Crystal record: ZrV3O6 (R-3)

ZrV3O6 was modelled from ZrNb3O6 (R-3; itself a constructed crystal) by replacing Nb by V.

HSE06: hybrid DFT (VASP), gave the structure
r2SCAN: meta-GGA DFT (VASP), relaxed for itself
MACE-MPA-0: machine-learned potential, relaxed for itself
PBEsol: plane-wave DFT (VASP), relaxed for itself

Computing times, on virtual CPUs of a shared Intel Xeon server
Method | k-points | One run
HSE06 (VASP) | 2×2×2 | not given
PBEsol (VASP) | 5×5×5 | not given
r2SCAN (VASP) | 5×5×5 | not given
MACE-MPA-0 | n/a | under 1 s on 1 CPU
PBEsol+DMFT (w2dynamics) | 6×6×6 | 12 min on 8 CPUs
One run is the wall time to compute the 20-atom cell from scratch, at fixed geometry with those k-points, plus any analysis of its bands, orbitals and charges, which differs between methods. Semilocal runs correct the energies, forces and stresses of HSE06 (VASP) for a coarse k-mesh, and a single run's time leaves them out. DMFT's k-points and times are for primitive cells, which can have fewer atoms, and one run covers its bands and all the iterations of its loop.

The HSE06 k-mesh is coarse, which can put its gap about 0.1 eV off. A review of the runs doubts the band gap, formation energy and volume per atom from HSE06 (VASP), as the run may have ended in a false, metastable or unconverged electronic or spin state.

The crystal is trigonal (R-3). Its primitive cell in extended XYZ format, in Å:
20
Lattice="3.8893 2.2455 4.5351 -3.8893 2.2455 4.5351 0 -4.491 4.5351" pbc="T T T"
O -0.641 1.385 9.093
O 0.641 -1.385 4.512
O -0.879 -1.247 9.093
O 0.879 1.247 4.512
O 1.52 -0.137 9.093
O -1.52 0.137 4.512
O 2.479 1.058 6.731
O -2.479 -1.058 6.875
O -2.156 1.618 6.731
O 2.156 -1.618 6.875
O -0.323 -2.676 6.731
O 0.323 2.676 6.875
Zr 0 0 2.991
Zr 0 0 10.614
V -0.576 1.358 5.767
V 0.576 -1.358 7.838
V -0.888 -1.178 5.767
V 0.888 1.178 7.838
V 1.464 -0.18 5.767
V -1.464 0.18 7.838

Method | Band gap (eV) | Formation energy (eV/atom) | Volume per atom (Å³) | Bulk modulus (GPa)
HSE06 | 2.35 | −2.755 | 11.88 | n/a
r2SCAN | 1.27 | −2.836 | 12.02 | n/a
MACE-MPA-0 | n/a | n/a | 13.78 | 123
PBEsol | 1.00 | −2.672 | 11.84 | n/a

In HSE06 the gap is nearly direct; the valence edge is mainly V d; the conduction edge is mainly V d. Dynamical mean-field theory (PBEsol+DMFT in w2dynamics; U = 5.8 eV and J = 0.64 eV on V d; a static U of 8 eV on O p) describes the paramagnet at 600 K. Such results depend on U and J, and a gap is typically 0.6 eV off. The paramagnet is an insulator, whose states are 91% V d just below the gap and 84% just above. It has a gap of about 0.5 eV and no large unscreened d moment.

At 0 K, MACE-MPA-0 finds no imaginary vibration at the zone centre.